Relaxed structures from a DFT study of atomic H adsorbed on Rh(111) precovered with 6.0 CO per nm²

They can include metastable forms and reference structures, such as a clean host or a free molecule. Learned potentials proposed many of the starting structures, and made any amorphous part.

A slab (C6HO6Rh64), relaxed in rev-vdW-DF2 with the first 32 atoms held:
77
Lattice="10.7803 0 0 -5.3901 9.336 0 0 0 22.5" pbc="T T F"
Rh 0 1.556 6
Rh 2.695 1.556 6
Rh 5.39 1.556 6
Rh 8.085 1.556 6
Rh -1.347 3.89 6
Rh 1.347 3.89 6
Rh 4.043 3.89 6
Rh 6.738 3.89 6
Rh -2.695 6.224 6
Rh 0 6.224 6
Rh 2.695 6.224 6
Rh 5.39 6.224 6
Rh -4.043 8.558 6
Rh -1.348 8.558 6
Rh 1.348 8.558 6
Rh 4.043 8.558 6
Rh 1.347 0.778 8.2
Rh 4.043 0.778 8.2
Rh 6.738 0.778 8.2
Rh 9.433 0.778 8.2
Rh 0 3.112 8.2
Rh 2.695 3.112 8.2
Rh 5.39 3.112 8.2
Rh 8.085 3.112 8.2
Rh -1.347 5.446 8.2
Rh 1.347 5.446 8.2
Rh 4.043 5.446 8.2
Rh 6.738 5.446 8.2
Rh -2.695 7.78 8.2
Rh 0 7.78 8.2
Rh 2.695 7.78 8.2
Rh 5.39 7.78 8.2
Rh 2.689 0.001 10.37
Rh 5.39 0.002 10.37
Rh 8.081 0.007 10.367
Rh 10.769 0.003 10.368
Rh 1.346 2.328 10.351
Rh 4.042 2.327 10.352
Rh 6.74 2.334 10.371
Rh 9.427 2.333 10.37
Rh -0.009 4.675 10.369
Rh 2.69 4.68 10.365
Rh 5.387 4.676 10.365
Rh 8.08 4.675 10.37
Rh -4.038 7.003 10.366
Rh -1.354 7.002 10.366
Rh 1.345 7 10.364
Rh 4.042 6.998 10.361
Rh 2.681 1.623 12.515
Rh 2.687 6.237 12.539
Rh 0.019 1.544 12.585
Rh 5.35 1.546 12.583
Rh 8.075 1.586 12.577
Rh 1.353 3.872 12.586
Rh 4.022 3.877 12.583
Rh 0.002 6.204 12.587
Rh 5.369 6.209 12.588
Rh -2.708 6.272 12.57
Rh 1.33 8.563 12.608
Rh 4.041 8.564 12.603
Rh -1.362 3.889 12.659
Rh 6.732 3.892 12.666
Rh -4.048 8.561 12.678
Rh -1.363 8.559 12.669
H 2.678 7.764 13.592
C 5.404 0.016 14.03
C 10.749 0.015 14.034
C 0.022 4.672 14.006
C 5.355 4.675 14.009
C 8.079 3.101 14.077
C -2.697 7.77 14.086
O 5.464 0.111 15.205
O 10.678 0.104 15.209
O 8.078 2.979 15.247
O 0.121 4.726 15.182
O 5.251 4.73 15.185
O -2.698 7.634 15.255

A slab (C6HO6Rh64), relaxed in rev-vdW-DF2 with the first 32 atoms held:
77
Lattice="10.7803 0 0 -5.3901 9.336 0 0 0 22.5" pbc="T T F"
Rh 0 1.556 6
Rh 2.695 1.556 6
Rh 5.39 1.556 6
Rh 8.085 1.556 6
Rh -1.347 3.89 6
Rh 1.347 3.89 6
Rh 4.043 3.89 6
Rh 6.738 3.89 6
Rh -2.695 6.224 6
Rh 0 6.224 6
Rh 2.695 6.224 6
Rh 5.39 6.224 6
Rh -4.043 8.558 6
Rh -1.348 8.558 6
Rh 1.348 8.558 6
Rh 4.043 8.558 6
Rh 1.347 0.778 8.2
Rh 4.043 0.778 8.2
Rh 6.738 0.778 8.2
Rh 9.433 0.778 8.2
Rh 0 3.112 8.2
Rh 2.695 3.112 8.2
Rh 5.39 3.112 8.2
Rh 8.085 3.112 8.2
Rh -1.347 5.446 8.2
Rh 1.347 5.446 8.2
Rh 4.043 5.446 8.2
Rh 6.738 5.446 8.2
Rh -2.695 7.78 8.2
Rh 0 7.78 8.2
Rh 2.695 7.78 8.2
Rh 5.39 7.78 8.2
Rh 2.688 0 10.351
Rh 8.084 0.012 10.371
Rh 10.776 0.005 10.366
Rh 1.342 2.342 10.373
Rh 4.035 2.338 10.368
Rh 6.729 2.343 10.362
Rh 9.419 2.33 10.373
Rh -2.692 4.668 10.353
Rh -0.01 4.668 10.369
Rh 2.676 4.662 10.373
Rh 5.387 4.665 10.365
Rh -1.356 7.005 10.368
Rh 1.35 7.008 10.37
Rh 4.044 6.999 10.38
Rh 6.721 7.006 10.373
Rh -0.003 9.334 10.353
Rh -1.372 3.885 12.516
Rh 6.756 3.919 12.511
Rh 1.348 8.595 12.545
Rh 5.388 1.541 12.596
Rh -0.013 1.584 12.587
Rh 2.695 1.553 12.583
Rh 4.033 3.91 12.587
Rh -2.72 6.219 12.592
Rh -0.018 6.235 12.645
Rh 2.697 6.227 12.56
Rh -4.048 8.576 12.584
Rh -1.376 8.572 12.58
Rh 4.019 8.565 12.584
Rh 8.044 1.584 12.693
Rh 1.309 3.904 12.682
Rh 5.38 6.201 12.681
H 1.401 7.03 13.539
C 0.016 0.027 13.948
C 4.057 2.323 13.953
C -1.408 7.014 13.977
C 7.851 1.664 14.526
C 1.101 3.918 14.518
C 5.365 6.015 14.519
O -0.012 0.023 15.136
O 4.043 2.349 15.14
O -1.439 7.05 15.162
O 7.743 1.715 15.671
O 0.981 3.926 15.662
O 5.361 5.905 15.665

A slab (C6HO6Rh64), relaxed in rev-vdW-DF2 with the first 32 atoms held:
77
Lattice="10.7803 0 0 -5.3901 9.336 0 0 0 22.5" pbc="T T F"
Rh 0 1.556 6
Rh 2.695 1.556 6
Rh 5.39 1.556 6
Rh 8.085 1.556 6
Rh -1.347 3.89 6
Rh 1.347 3.89 6
Rh 4.043 3.89 6
Rh 6.738 3.89 6
Rh -2.695 6.224 6
Rh 0 6.224 6
Rh 2.695 6.224 6
Rh 5.39 6.224 6
Rh -4.043 8.558 6
Rh -1.348 8.558 6
Rh 1.348 8.558 6
Rh 4.043 8.558 6
Rh 1.347 0.778 8.2
Rh 4.043 0.778 8.2
Rh 6.738 0.778 8.2
Rh 9.433 0.778 8.2
Rh 0 3.112 8.2
Rh 2.695 3.112 8.2
Rh 5.39 3.112 8.2
Rh 8.085 3.112 8.2
Rh -1.347 5.446 8.2
Rh 1.347 5.446 8.2
Rh 4.043 5.446 8.2
Rh 6.738 5.446 8.2
Rh -2.695 7.78 8.2
Rh 0 7.78 8.2
Rh 2.695 7.78 8.2
Rh 5.39 7.78 8.2
Rh 2.689 0.017 10.36
Rh 5.392 0.005 10.37
Rh 8.08 0.008 10.351
Rh 10.768 0.006 10.372
Rh 1.347 2.34 10.361
Rh 4.038 2.338 10.36
Rh 6.74 2.338 10.366
Rh 9.427 2.336 10.365
Rh 0.001 4.67 10.369
Rh 2.691 4.692 10.398
Rh 5.377 4.671 10.367
Rh 8.079 4.669 10.369
Rh -1.347 6.996 10.353
Rh 1.345 6.998 10.367
Rh 4.041 6.998 10.366
Rh 6.734 6.996 10.353
Rh 2.685 1.572 12.534
Rh -2.709 6.291 12.512
Rh 0.007 1.54 12.592
Rh 5.366 1.543 12.589
Rh 8.077 1.58 12.572
Rh 1.321 3.886 12.616
Rh 4.05 3.885 12.611
Rh -0.037 6.22 12.581
Rh 5.401 6.219 12.582
Rh -4.03 8.542 12.593
Rh -1.379 8.544 12.589
Rh 1.349 8.565 12.593
Rh 4.019 8.562 12.583
Rh -1.369 3.89 12.661
Rh 6.738 3.891 12.673
Rh 2.685 6.267 12.674
H 2.679 3.087 13.593
C -0.022 4.663 14.027
C 5.391 4.663 14.031
C -0.016 9.33 13.962
C 5.388 9.329 13.961
C 8.076 3.08 14.078
C 2.675 6.592 14.501
O -0.016 9.322 15.147
O 5.374 9.315 15.146
O 8.078 2.949 15.248
O 0.038 4.764 15.203
O 5.321 4.764 15.207
O 2.672 6.758 15.638

A slab (C6HO6Rh64), relaxed in rev-vdW-DF2 with the first 32 atoms held:
77
Lattice="10.7803 0 0 -5.3901 9.336 0 0 0 22.5" pbc="T T F"
Rh 0 1.556 6
Rh 2.695 1.556 6
Rh 5.39 1.556 6
Rh 8.085 1.556 6
Rh -1.347 3.89 6
Rh 1.347 3.89 6
Rh 4.043 3.89 6
Rh 6.738 3.89 6
Rh -2.695 6.224 6
Rh 0 6.224 6
Rh 2.695 6.224 6
Rh 5.39 6.224 6
Rh -4.043 8.558 6
Rh -1.348 8.558 6
Rh 1.348 8.558 6
Rh 4.043 8.558 6
Rh 1.347 0.778 8.2
Rh 4.043 0.778 8.2
Rh 6.738 0.778 8.2
Rh 9.433 0.778 8.2
Rh 0 3.112 8.2
Rh 2.695 3.112 8.2
Rh 5.39 3.112 8.2
Rh 8.085 3.112 8.2
Rh -1.347 5.446 8.2
Rh 1.347 5.446 8.2
Rh 4.043 5.446 8.2
Rh 6.738 5.446 8.2
Rh -2.695 7.78 8.2
Rh 0 7.78 8.2
Rh 2.695 7.78 8.2
Rh 5.39 7.78 8.2
Rh 2.69 0.001 10.365
Rh 5.383 0.012 10.372
Rh 8.09 0.002 10.366
Rh 10.774 0 10.377
Rh 1.346 2.333 10.369
Rh 4.034 2.338 10.37
Rh 6.731 2.34 10.371
Rh 9.423 2.336 10.369
Rh -0.003 4.667 10.365
Rh 2.688 4.665 10.37
Rh 5.396 4.67 10.353
Rh 8.078 4.664 10.374
Rh -1.353 7.003 10.368
Rh 1.337 7.006 10.361
Rh 4.047 7.008 10.362
Rh 6.73 7.005 10.367
Rh 6.684 3.884 12.514
Rh -1.322 8.572 12.517
Rh 1.313 8.559 12.545
Rh 4.003 8.551 12.54
Rh 2.677 1.53 12.581
Rh 8.076 1.566 12.586
Rh 1.357 3.903 12.588
Rh 4.055 3.898 12.587
Rh -0.04 6.239 12.588
Rh 2.688 6.227 12.602
Rh 5.397 6.231 12.58
Rh -0.007 1.56 12.667
Rh 5.383 1.557 12.682
Rh -1.356 3.901 12.663
Rh -2.703 6.225 12.678
Rh -4.051 8.566 12.664
H 2.665 7.798 13.569
C 9.408 2.329 14.05
C 2.699 4.68 13.977
C 1.349 0.802 14.079
C -1.326 5.463 14.083
C 6.708 6.99 14.054
C 5.309 1.614 14.528
O 9.282 2.262 15.222
O 2.704 4.625 15.16
O 6.582 6.929 15.226
O 1.458 0.86 15.25
O -1.222 5.519 15.255
O 5.265 1.645 15.677

A slab (C6HO6Rh64), relaxed in rev-vdW-DF2 with the first 32 atoms held:
77
Lattice="10.7803 0 0 -5.3901 9.336 0 0 0 22.5" pbc="T T F"
Rh 0 1.556 6
Rh 2.695 1.556 6
Rh 5.39 1.556 6
Rh 8.085 1.556 6
Rh -1.347 3.89 6
Rh 1.347 3.89 6
Rh 4.043 3.89 6
Rh 6.738 3.89 6
Rh -2.695 6.224 6
Rh 0 6.224 6
Rh 2.695 6.224 6
Rh 5.39 6.224 6
Rh -4.043 8.558 6
Rh -1.348 8.558 6
Rh 1.348 8.558 6
Rh 4.043 8.558 6
Rh 1.347 0.778 8.2
Rh 4.043 0.778 8.2
Rh 6.738 0.778 8.2
Rh 9.433 0.778 8.2
Rh 0 3.112 8.2
Rh 2.695 3.112 8.2
Rh 5.39 3.112 8.2
Rh 8.085 3.112 8.2
Rh -1.347 5.446 8.2
Rh 1.347 5.446 8.2
Rh 4.043 5.446 8.2
Rh 6.738 5.446 8.2
Rh -2.695 7.78 8.2
Rh 0 7.78 8.2
Rh 2.695 7.78 8.2
Rh 5.39 7.78 8.2
Rh 2.696 0.004 10.365
Rh 5.384 0.009 10.37
Rh 8.084 0.004 10.359
Rh 1.347 2.338 10.366
Rh 4.022 2.327 10.386
Rh 6.732 2.337 10.366
Rh 9.427 2.336 10.368
Rh -0.002 4.669 10.355
Rh 2.696 4.668 10.37
Rh 5.385 4.667 10.366
Rh 8.057 4.658 10.385
Rh -1.35 7.004 10.354
Rh 1.336 7.003 10.359
Rh 4.043 7.003 10.357
Rh 6.73 7.006 10.37
Rh 5.376 9.335 10.357
Rh -0.053 6.21 12.51
Rh 4.022 8.558 12.528
Rh 0 1.552 12.595
Rh 5.386 1.57 12.589
Rh 8.089 1.562 12.584
Rh -1.343 3.923 12.593
Rh 1.331 3.918 12.583
Rh 4.039 3.898 12.595
Rh -2.673 6.229 12.595
Rh 2.686 6.236 12.608
Rh 5.386 6.243 12.588
Rh -4.056 8.581 12.583
Rh -1.343 8.552 12.586
Rh 1.343 8.566 12.618
Rh 2.663 1.548 12.672
Rh 6.705 3.882 12.677
H 2.692 7.796 13.608
C -1.327 2.337 13.959
C 2.682 4.719 13.981
C -4.039 7.038 13.954
C 0.025 9.319 13.985
C 2.412 1.419 14.505
C 6.43 3.742 14.504
O -1.344 2.348 15.145
O -4.039 7.031 15.141
O 5.349 0.035 15.167
O 2.685 4.646 15.164
O 2.281 1.349 15.644
O 6.283 3.664 15.642
